Relaxed structures from a DFT study of imidazole adsorbed on bare Mo(110)

They can include metastable forms and reference structures, such as a clean host or a free molecule. Learned potentials proposed many of the starting structures, and made any amorphous part.

A slab (C3H4Mo64N2), relaxed in r2SCAN+rVV10 with the first 32 atoms held:
73
Lattice="10.8912 0 0 -3.6304 10.2683 0 0 0 28" pbc="T T F"
Mo 0.908 1.284 5
Mo 3.63 1.284 5
Mo 6.353 1.284 5
Mo 9.076 1.284 5
Mo 0 3.851 5
Mo 2.723 3.851 5
Mo 5.446 3.851 5
Mo 8.168 3.851 5
Mo -0.908 6.418 5
Mo 1.815 6.418 5
Mo 4.538 6.418 5
Mo 7.261 6.418 5
Mo -1.815 8.985 5
Mo 0.908 8.985 5
Mo 3.63 8.985 5
Mo 6.353 8.985 5
Mo 0 0 7.223
Mo 2.723 0 7.223
Mo 5.446 0 7.223
Mo 8.168 0 7.223
Mo -0.908 2.567 7.223
Mo 1.815 2.567 7.223
Mo 4.538 2.567 7.223
Mo 7.261 2.567 7.223
Mo -1.815 5.134 7.223
Mo 0.908 5.134 7.223
Mo 3.63 5.134 7.223
Mo 6.353 5.134 7.223
Mo -2.723 7.701 7.223
Mo 0 7.701 7.223
Mo 2.723 7.701 7.223
Mo 5.446 7.701 7.223
Mo 6.349 1.288 9.441
Mo 2.715 3.837 9.434
Mo 8.168 3.85 9.441
Mo -0.911 6.418 9.44
Mo 6.358 8.993 9.437
Mo 0.906 1.281 9.464
Mo 3.63 1.284 9.455
Mo 9.07 1.29 9.462
Mo -0.002 3.853 9.46
Mo 5.434 3.857 9.459
Mo 1.823 6.41 9.463
Mo 4.523 6.424 9.456
Mo 7.248 6.428 9.461
Mo -1.813 8.984 9.456
Mo 0.918 8.975 9.454
Mo 3.649 8.991 9.453
Mo 0.004 0.007 11.577
Mo 2.721 0.012 11.595
Mo 5.439 0 11.581
Mo 8.16 0.036 11.567
Mo 1.81 2.558 11.589
Mo 4.532 2.564 11.58
Mo 7.241 2.575 11.589
Mo 9.98 2.571 11.59
Mo 0.883 5.134 11.563
Mo 6.388 5.114 11.589
Mo 9.064 5.136 11.586
Mo -2.688 7.707 11.576
Mo -0.02 7.692 11.585
Mo 3.608 5.094 11.663
Mo 2.69 7.732 11.693
Mo 5.464 7.731 11.707
C 5.24 6.064 13.449
N 3.842 5.684 13.742
C 3.123 6.964 13.784
N 5.419 7.434 13.774
C 4.15 7.981 13.824
H 5.986 5.393 13.907
H 4.02 8.972 14.236
H 2.256 6.987 14.434
H 3.72 5.084 14.552

A slab (C3H4Mo64N2), relaxed in r2SCAN+rVV10 with the first 32 atoms held:
73
Lattice="10.8912 0 0 -3.6304 10.2683 0 0 0 28" pbc="T T F"
Mo 0.908 1.284 5
Mo 3.63 1.284 5
Mo 6.353 1.284 5
Mo 9.076 1.284 5
Mo 0 3.851 5
Mo 2.723 3.851 5
Mo 5.446 3.851 5
Mo 8.168 3.851 5
Mo -0.908 6.418 5
Mo 1.815 6.418 5
Mo 4.538 6.418 5
Mo 7.261 6.418 5
Mo -1.815 8.985 5
Mo 0.908 8.985 5
Mo 3.63 8.985 5
Mo 6.353 8.985 5
Mo 0 0 7.223
Mo 2.723 0 7.223
Mo 5.446 0 7.223
Mo 8.168 0 7.223
Mo -0.908 2.567 7.223
Mo 1.815 2.567 7.223
Mo 4.538 2.567 7.223
Mo 7.261 2.567 7.223
Mo -1.815 5.134 7.223
Mo 0.908 5.134 7.223
Mo 3.63 5.134 7.223
Mo 6.353 5.134 7.223
Mo -2.723 7.701 7.223
Mo 0 7.701 7.223
Mo 2.723 7.701 7.223
Mo 5.446 7.701 7.223
Mo 6.356 1.281 9.446
Mo 2.7 3.819 9.412
Mo 8.156 3.86 9.449
Mo 0.913 8.976 9.446
Mo 6.378 9.006 9.421
Mo 0.909 1.281 9.46
Mo 3.632 1.278 9.455
Mo 9.068 1.295 9.451
Mo 5.442 3.847 9.451
Mo 0.002 3.851 9.452
Mo -0.908 6.422 9.457
Mo 1.821 6.411 9.47
Mo 4.534 6.394 9.459
Mo 7.251 6.423 9.481
Mo -1.799 8.977 9.458
Mo 3.638 8.974 9.459
Mo 0.035 0.032 11.542
Mo 8.175 0.033 11.598
Mo -0.904 2.586 11.587
Mo 1.824 2.578 11.573
Mo 4.536 2.556 11.579
Mo 7.244 2.577 11.592
Mo -1.816 5.133 11.584
Mo 0.93 5.132 11.586
Mo 3.632 5.076 11.608
Mo -2.71 7.689 11.641
Mo -0.002 7.693 11.597
Mo 5.51 7.831 11.632
Mo 1.846 10.245 11.581
Mo -0.892 10.255 11.591
Mo 6.418 5.076 11.726
Mo 2.711 7.756 11.686
N 4.081 7.248 13.274
C 4.433 5.86 13.527
N 5.919 5.866 13.719
C 6.331 7.287 13.657
C 5.124 8.108 13.718
H 7.236 7.529 14.211
H 4.922 8.975 14.34
H 3.938 5.445 14.413
H 6.212 5.375 14.56

A slab (C3H4Mo64N2), relaxed in r2SCAN+rVV10 with the first 32 atoms held:
73
Lattice="10.8912 0 0 -3.6304 10.2683 0 0 0 28" pbc="T T F"
Mo 0.908 1.284 5
Mo 3.63 1.284 5
Mo 6.353 1.284 5
Mo 9.076 1.284 5
Mo 0 3.851 5
Mo 2.723 3.851 5
Mo 5.446 3.851 5
Mo 8.168 3.851 5
Mo -0.908 6.418 5
Mo 1.815 6.418 5
Mo 4.538 6.418 5
Mo 7.261 6.418 5
Mo -1.815 8.985 5
Mo 0.908 8.985 5
Mo 3.63 8.985 5
Mo 6.353 8.985 5
Mo 0 0 7.223
Mo 2.723 0 7.223
Mo 5.446 0 7.223
Mo 8.168 0 7.223
Mo -0.908 2.567 7.223
Mo 1.815 2.567 7.223
Mo 4.538 2.567 7.223
Mo 7.261 2.567 7.223
Mo -1.815 5.134 7.223
Mo 0.908 5.134 7.223
Mo 3.63 5.134 7.223
Mo 6.353 5.134 7.223
Mo -2.723 7.701 7.223
Mo 0 7.701 7.223
Mo 2.723 7.701 7.223
Mo 5.446 7.701 7.223
Mo 0.903 1.275 9.437
Mo 8.172 3.85 9.44
Mo -0.907 6.418 9.441
Mo 4.546 6.431 9.434
Mo 0.912 8.98 9.441
Mo 3.611 1.277 9.453
Mo 6.342 1.293 9.454
Mo 9.074 1.284 9.456
Mo 0.013 3.84 9.461
Mo 2.738 3.844 9.457
Mo 5.438 3.858 9.463
Mo 1.827 6.411 9.459
Mo 7.263 6.415 9.46
Mo -1.809 8.978 9.462
Mo 3.631 8.984 9.455
Mo 6.355 8.987 9.464
Mo 5.452 -0.001 11.581
Mo 7.281 2.576 11.585
Mo 9.949 2.561 11.576
Mo -1.803 5.133 11.586
Mo 6.378 5.135 11.563
Mo 0.874 5.154 11.589
Mo -2.719 7.698 11.59
Mo 0.02 7.693 11.589
Mo 2.729 7.705 11.58
Mo 5.451 7.71 11.589
Mo -0.899 10.233 11.567
Mo 4.54 10.256 11.595
Mo 7.257 10.261 11.577
Mo 1.797 2.537 11.708
Mo 4.572 2.537 11.692
Mo 3.652 5.174 11.663
C 2.022 4.206 13.451
N 3.419 4.587 13.742
C 3.114 2.29 13.825
N 1.845 2.835 13.776
C 4.14 3.308 13.783
H 1.275 4.876 13.909
H 3.247 1.299 14.236
H 5.007 3.288 14.432
H 3.542 5.188 14.551

A slab (C3H4Mo64N2), relaxed in r2SCAN+rVV10 with the first 32 atoms held:
73
Lattice="10.8912 0 0 -3.6304 10.2683 0 0 0 28" pbc="T T F"
Mo 0.908 1.284 5
Mo 3.63 1.284 5
Mo 6.353 1.284 5
Mo 9.076 1.284 5
Mo 0 3.851 5
Mo 2.723 3.851 5
Mo 5.446 3.851 5
Mo 8.168 3.851 5
Mo -0.908 6.418 5
Mo 1.815 6.418 5
Mo 4.538 6.418 5
Mo 7.261 6.418 5
Mo -1.815 8.985 5
Mo 0.908 8.985 5
Mo 3.63 8.985 5
Mo 6.353 8.985 5
Mo 0 0 7.223
Mo 2.723 0 7.223
Mo 5.446 0 7.223
Mo 8.168 0 7.223
Mo -0.908 2.567 7.223
Mo 1.815 2.567 7.223
Mo 4.538 2.567 7.223
Mo 7.261 2.567 7.223
Mo -1.815 5.134 7.223
Mo 0.908 5.134 7.223
Mo 3.63 5.134 7.223
Mo 6.353 5.134 7.223
Mo -2.723 7.701 7.223
Mo 0 7.701 7.223
Mo 2.723 7.701 7.223
Mo 5.446 7.701 7.223
Mo 3.636 1.274 9.447
Mo 9.1 1.304 9.421
Mo 5.448 3.848 9.447
Mo 1.791 6.387 9.411
Mo 7.248 6.427 9.45
Mo 0.924 1.276 9.458
Mo 6.36 1.272 9.458
Mo 0.001 3.848 9.461
Mo 2.724 3.844 9.456
Mo 8.16 3.862 9.452
Mo -0.907 6.418 9.452
Mo 4.534 6.413 9.45
Mo -1.816 8.989 9.457
Mo 0.913 8.978 9.47
Mo 3.626 8.96 9.459
Mo 6.343 8.991 9.482
Mo -0.873 2.6 11.542
Mo 8.23 0.127 11.632
Mo 4.57 2.543 11.582
Mo 1.83 2.555 11.592
Mo 7.268 2.598 11.597
Mo 0.915 5.145 11.572
Mo 3.628 5.124 11.58
Mo 6.336 5.143 11.593
Mo -1.813 5.152 11.588
Mo 2.723 7.642 11.606
Mo 0.022 7.699 11.585
Mo 8.167 7.7 11.585
Mo -3.62 10.255 11.642
Mo -0.91 10.261 11.598
Mo 5.432 0.053 11.685
Mo 5.509 7.642 11.725
N 3.171 9.813 13.274
C 3.523 8.425 13.525
C 7.846 0.404 13.719
N 5.008 8.43 13.717
C 5.422 9.85 13.657
H 6.327 10.09 14.213
H 7.645 1.27 14.34
H 3.026 8.008 14.409
H 5.3 7.936 14.557

A slab (C3H4Mo64N2), relaxed in rev-vdW-DF2 with the first 32 atoms held:
73
Lattice="10.9054 0 0 -3.6351 10.2817 0 0 0 28.0364" pbc="T T F"
Mo 0.909 1.286 5.007
Mo 3.635 1.286 5.007
Mo 6.361 1.286 5.007
Mo 9.088 1.286 5.007
Mo 0 3.856 5.007
Mo 2.727 3.856 5.007
Mo 5.453 3.856 5.007
Mo 8.179 3.856 5.007
Mo -0.909 6.426 5.007
Mo 1.817 6.426 5.007
Mo 4.544 6.426 5.007
Mo 7.27 6.426 5.007
Mo -1.817 8.997 5.007
Mo 0.909 8.997 5.007
Mo 3.635 8.997 5.007
Mo 6.361 8.997 5.007
Mo 0 0 7.232
Mo 2.727 0 7.232
Mo 5.453 0 7.232
Mo 8.179 0 7.232
Mo -0.909 2.57 7.232
Mo 1.817 2.57 7.232
Mo 4.544 2.57 7.232
Mo 7.27 2.57 7.232
Mo -1.817 5.141 7.232
Mo 0.909 5.141 7.232
Mo 3.635 5.141 7.232
Mo 6.361 5.141 7.232
Mo -2.727 7.711 7.232
Mo 0 7.711 7.232
Mo 2.727 7.711 7.232
Mo 5.453 7.711 7.232
Mo 9.112 1.306 9.432
Mo 1.795 6.395 9.418
Mo 0.925 1.278 9.469
Mo 3.641 1.276 9.457
Mo 6.37 1.273 9.47
Mo 0.001 3.853 9.471
Mo 2.728 3.85 9.466
Mo 5.455 3.855 9.457
Mo 8.172 3.868 9.462
Mo -0.907 6.427 9.464
Mo 4.542 6.424 9.463
Mo 7.257 6.436 9.46
Mo -1.817 9.002 9.467
Mo 0.915 8.99 9.481
Mo 3.633 8.975 9.47
Mo 6.35 9.005 9.491
Mo 8.242 0.121 11.649
Mo 4.574 2.549 11.596
Mo -0.875 2.603 11.557
Mo 1.834 2.559 11.604
Mo 7.278 2.608 11.605
Mo 3.632 5.131 11.595
Mo -1.815 5.16 11.6
Mo 0.916 5.151 11.586
Mo 6.345 5.15 11.61
Mo 0.021 7.71 11.599
Mo 2.727 7.652 11.615
Mo 8.177 7.711 11.6
Mo -3.62 10.271 11.65
Mo -0.909 10.274 11.614
Mo 5.436 0.058 11.697
Mo 5.519 7.657 11.731
N 3.159 9.834 13.291
C 3.492 8.438 13.55
C 7.845 0.403 13.746
N 4.986 8.43 13.731
C 5.411 9.852 13.688
H 6.324 10.087 14.246
H 7.65 1.284 14.361
H 2.994 8.034 14.449
H 5.285 7.919 14.571

A slab (C3H4Mo64N2), relaxed in vdW-DF2 with the first 32 atoms held:
73
Lattice="11.1831 0 0 -3.7277 10.5435 0 0 0 28.7504" pbc="T T F"
Mo 0.932 1.318 5.134
Mo 3.727 1.318 5.134
Mo 6.523 1.318 5.134
Mo 9.319 1.318 5.134
Mo 0 3.954 5.134
Mo 2.796 3.954 5.134
Mo 5.592 3.954 5.134
Mo 8.387 3.954 5.134
Mo -0.932 6.59 5.134
Mo 1.864 6.59 5.134
Mo 4.66 6.59 5.134
Mo 7.456 6.59 5.134
Mo -1.864 9.226 5.134
Mo 0.932 9.226 5.134
Mo 3.727 9.226 5.134
Mo 6.523 9.226 5.134
Mo 0 0 7.417
Mo 2.796 0 7.417
Mo 5.592 0 7.417
Mo 8.387 0 7.417
Mo -0.932 2.636 7.417
Mo 1.864 2.636 7.417
Mo 4.66 2.636 7.417
Mo 7.456 2.636 7.417
Mo -1.864 5.272 7.417
Mo 0.932 5.272 7.417
Mo 3.727 5.272 7.417
Mo 6.523 5.272 7.417
Mo -2.796 7.907 7.417
Mo 0 7.907 7.417
Mo 2.796 7.907 7.417
Mo 5.592 7.907 7.417
Mo 1.838 6.55 9.646
Mo 0.947 1.311 9.715
Mo 3.737 1.306 9.698
Mo 6.536 1.302 9.72
Mo 9.338 1.334 9.681
Mo -0.003 3.945 9.712
Mo 2.798 3.948 9.707
Mo 5.591 3.954 9.697
Mo 8.383 3.965 9.704
Mo -0.931 6.591 9.707
Mo 4.658 6.594 9.715
Mo 7.439 6.602 9.702
Mo -1.862 9.228 9.705
Mo 0.944 9.217 9.73
Mo 3.725 9.208 9.735
Mo 6.506 9.237 9.738
Mo 0.036 0.011 11.909
Mo 1.882 2.634 11.897
Mo 4.695 2.611 11.894
Mo -0.899 2.67 11.864
Mo 7.473 2.686 11.883
Mo -1.858 5.29 11.893
Mo 0.931 5.27 11.882
Mo 3.712 5.267 11.887
Mo 6.5 5.282 11.906
Mo 2.77 7.814 11.923
Mo 0.024 7.899 11.89
Mo 8.369 7.914 11.898
Mo -0.917 10.534 11.911
Mo 5.55 0.082 12.009
Mo 8.458 0.128 11.991
Mo 5.674 7.841 12.037
N 3.147 10.066 13.686
C 3.426 8.631 13.909
N 4.954 8.572 14.087
C 7.956 0.281 14.201
C 5.388 9.991 14.206
H 7.813 1.236 14.684
H 2.938 8.262 14.818
H 6.298 10.184 14.754
H 5.221 8.004 14.894
